Relaxed surfaces of BiAg3Te4 (I-42m)

Miller indices refer to the conventional cell with roughly a = 6.5 Å, c = 13.0 Å. A slab's termination, or an adsorbate's site, needn't be the most stable one. Unless it was free, the lattice is the bulk crystal's, which may come from another functional.

A (101) slab (18 Ag, 6 Bi and 24 Te atoms), relaxed in r2SCAN+rVV10 with the first 26 atoms held:
48
Lattice="7.8692 0 0 -2.5964 11.7546 0 0 0 31.7312" pbc="T T F"
Ag 1.298 2.948 11.548
Ag 3.935 8.825 11.548
Te -0.002 5.209 12.379
Te 2.634 11.086 12.379
Ag 5.233 4.713 12.987
Ag 0 10.59 12.987
Te 1.215 1.132 13.595
Te 3.852 7.01 13.595
Ag 6.531 0.6 14.426
Ag 1.298 6.478 14.426
Te 5.361 2.977 15.115
Te 0.128 8.855 15.115
Bi 2.596 2.365 15.866
Bi 5.233 8.243 15.866
Te 1.215 4.837 16.616
Te 3.852 10.714 16.616
Ag 6.531 4.13 17.305
Ag 1.298 10.008 17.305
Te 2.594 0.514 18.136
Te 5.23 6.391 18.136
Ag 7.829 0.018 18.744
Ag 2.596 5.895 18.744
Te 6.448 2.315 19.352
Te 1.215 8.192 19.352
Ag 3.895 1.783 20.183
Ag -1.338 7.66 20.183
Te 4.883 0.441 8.006
Te -0.719 4.957 7.96
Te 0.752 2.812 8.798
Ag 2.943 9.819 8.993
Ag 4.899 5.194 9.427
Te 3.04 7.197 9.408
Ag 0.395 11.218 9.618
Bi 0.149 7.003 10.073
Bi 6.209 1.367 10.406
Te -1.37 9.619 10.789
Te 4.063 3.208 11.041
Te 2.415 4.029 20.755
Bi 2.939 10.036 20.989
Te -1.595 10.352 20.954
Bi -0.324 3.285 21.849
Ag 3.539 6.19 21.858
Ag 0.752 7.25 22.216
Te 3.639 0.199 22.399
Te 6.294 5.847 22.388
Ag 4.912 11.634 22.804
Te 2.959 8.381 23.338
Te 5.703 1.481 23.852

A (101) slab (24 Ag, 8 Bi and 32 Te atoms), relaxed in r2SCAN+rVV10 with the first 26 atoms held:
64
Lattice="7.8692 0 0 -2.5964 11.7546 0 0 0 37.4883" pbc="T T F"
Ag 6.531 0.6 14.426
Ag 1.298 6.478 14.426
Te 5.361 2.977 15.115
Te 0.128 8.855 15.115
Bi 2.596 2.365 15.866
Bi 5.233 8.243 15.866
Te 1.215 4.837 16.616
Te 3.852 10.714 16.616
Ag 6.531 4.13 17.305
Ag 1.298 10.008 17.305
Te 2.594 0.514 18.136
Te 5.23 6.391 18.136
Ag 7.829 0.018 18.744
Ag 2.596 5.895 18.744
Te 6.448 2.315 19.352
Te 1.215 8.192 19.352
Ag 3.895 1.783 20.183
Ag -1.338 7.66 20.183
Te 2.725 4.16 20.872
Te 5.361 10.037 20.872
Bi -0.04 3.548 21.623
Bi 2.596 9.425 21.623
Te 3.812 0.143 22.373
Te 6.448 6.02 22.373
Ag 3.895 5.313 23.062
Ag -1.338 11.19 23.062
Te 4.457 0.462 7.953
Te -0.208 3.595 8.538
Te 6.426 6.041 8.683
Ag 2.542 9.841 8.899
Te 2.402 7.245 9.361
Bi 5.912 1.601 10.182
Ag 0.569 11.405 10.245
Ag 4.478 6.063 10.687
Te -2.069 10.816 10.738
Bi -0.08 7.442 10.9
Ag 1.022 3.032 10.971
Te 3.795 3.387 11.02
Ag 3.772 8.874 11.35
Te 2.406 11.069 12.429
Te 0.034 5.069 12.509
Ag -0.171 10.283 12.832
Te 0.891 0.954 12.896
Ag 5.196 4.703 13.035
Te 3.863 7.079 13.508
Te -0.271 1.601 23.817
Te 2.447 7.473 23.991
Te -1.337 8.901 24.634
Ag 5.019 0.902 24.768
Ag 0.006 6.171 24.804
Te 3.687 3.356 25.009
Ag 0.989 3.175 25.63
Ag 4.13 8.555 25.943
Bi 0.156 11.022 26.129
Te 3.832 11.254 26.672
Ag 1.734 7.419 26.934
Ag -1.305 7.535 27.176
Te 0.187 5.117 27.349
Bi 4.934 3.971 27.53
Te 0.94 1.128 27.663
Te 4.111 6.697 28.204
Ag 4.611 0.18 28.543
Te 0.554 9.419 28.501
Te 3.15 2.302 29.25

A (116) slab (18 Ag, 6 Bi and 24 Te atoms), relaxed in r2SCAN+rVV10 with the first 16 atoms held:
48
Lattice="9.1097 0 0 0 15.0963 0 0 0 24.7536" pbc="T T F"
Ag 0 2.728 11.102
Bi 4.555 2.728 11.102
Ag 2.277 10.276 11.102
Ag 6.832 10.276 11.102
Te 2.39 12.981 11.505
Te 6.72 12.981 11.505
Te 4.555 5.611 11.619
Te 0 5.407 11.715
Ag 2.277 6.153 13.038
Ag 6.832 6.153 13.038
Bi 0 13.701 13.038
Ag 4.555 13.701 13.038
Te 2.165 8.858 13.442
Te 6.945 8.858 13.442
Te 0 1.488 13.556
Te 4.555 1.284 13.651
Bi 3.244 10.527 7.52
Te 3.815 13.325 7.614
Te 1.646 6.693 7.667
Te 8.543 14.972 7.717
Te 6.531 6.204 7.823
Ag 1.94 4.359 8.82
Te 0.576 10.366 8.801
Ag 6.03 14.045 8.949
Ag 8.052 4.381 9.137
Ag 4.049 6.666 9.095
Ag 1.711 14.249 9.152
Te 7.083 1.745 9.257
Ag 8.475 12.701 9.3
Bi 8.601 7.47 9.483
Te 2.254 1.891 9.688
Te 4.611 9.357 9.791
Ag 0.014 9.725 14.893
Ag 2.292 1.867 15.096
Bi 4.622 9.637 15.05
Ag 6.811 1.571 15.162
Te 7.023 4.4 15.203
Te 2.494 4.727 15.395
Te 4.607 12.633 15.571
Te 0.081 12.359 15.672
Ag 4.877 5.913 16.082
Ag 6.937 13.912 16.144
Ag 2.287 14.058 16.058
Bi 0.054 5.068 17
Te 8.629 7.97 17.152
Te 5.907 8.009 17.498
Te 7.782 0.934 17.647
Te 1.412 1.063 17.59

A (110) slab (9 Ag, 3 Bi and 12 Te atoms), relaxed in r2SCAN+rVV10:
24
Lattice="7.8692 0 0 -2.5964 7.4286 0 0 0 28.1245" pbc="T T F"
Te 3.728 0.771 7.988
Bi 0.809 0.273 9.114
Te 0.068 3.099 9.067
Ag 5.171 2.783 9.223
Te 2.867 6.788 9.644
Ag 2.4 4.132 10.098
Ag -1.127 3.959 11.478
Te 4.087 2.912 11.829
Te -1.177 6.784 11.763
Ag 4.045 0.079 11.963
Ag 0.371 0.621 14.062
Te -0.184 3.291 14.062
Bi 2.63 4.137 14.062
Te 3.055 6.991 14.062
Ag 4.045 0.079 16.161
Te 4.087 2.912 16.296
Te -1.177 6.784 16.361
Ag -1.127 3.959 16.646
Ag 2.4 4.132 18.027
Te 2.867 6.788 18.481
Ag 5.171 2.783 18.901
Bi 0.809 0.273 19.01
Te 0.068 3.099 19.058
Te 3.728 0.771 20.136

A (110) slab (15 Ag, 5 Bi and 20 Te atoms), relaxed in r2SCAN+rVV10:
40
Lattice="7.8692 0 0 -2.5964 7.4286 0 0 0 37.2342" pbc="T T F"
Te 3.623 0.401 7.985
Te -0.007 2.854 8.868
Bi 0.85 0.031 9.138
Ag 5.455 1.864 9.711
Te 2.715 6.423 9.714
Ag 2.014 3.782 10.413
Ag -0.768 4.022 11.33
Te 4.257 3.254 11.833
Te -0.965 6.801 11.806
Ag 4.245 0.425 11.935
Ag 0.101 0.324 13.915
Te -0.195 3.058 13.904
Bi 2.598 3.966 14.176
Te 2.771 6.886 14.231
Te -1.279 6.696 16.2
Ag -1.315 3.943 16.258
Ag 3.843 0.256 16.36
Te 3.992 2.98 16.531
Bi -0.056 0.235 18.617
Te -0.105 3.18 18.617
Ag 2.512 3.961 18.617
Te 2.449 6.688 18.617
Te 3.992 2.98 20.704
Ag 3.843 0.256 20.874
Ag -1.315 3.943 20.976
Te -1.279 6.696 21.035
Te 2.771 6.886 23.003
Bi 2.598 3.966 23.058
Ag 0.101 0.324 23.319
Te -0.195 3.058 23.33
Ag 4.245 0.425 25.299
Te 4.257 3.254 25.401
Te -0.965 6.801 25.428
Ag -0.768 4.022 25.904
Ag 2.014 3.782 26.821
Ag 5.455 1.864 27.524
Te 2.715 6.423 27.52
Bi 0.85 0.031 28.096
Te -0.007 2.854 28.366
Te 3.623 0.401 29.25
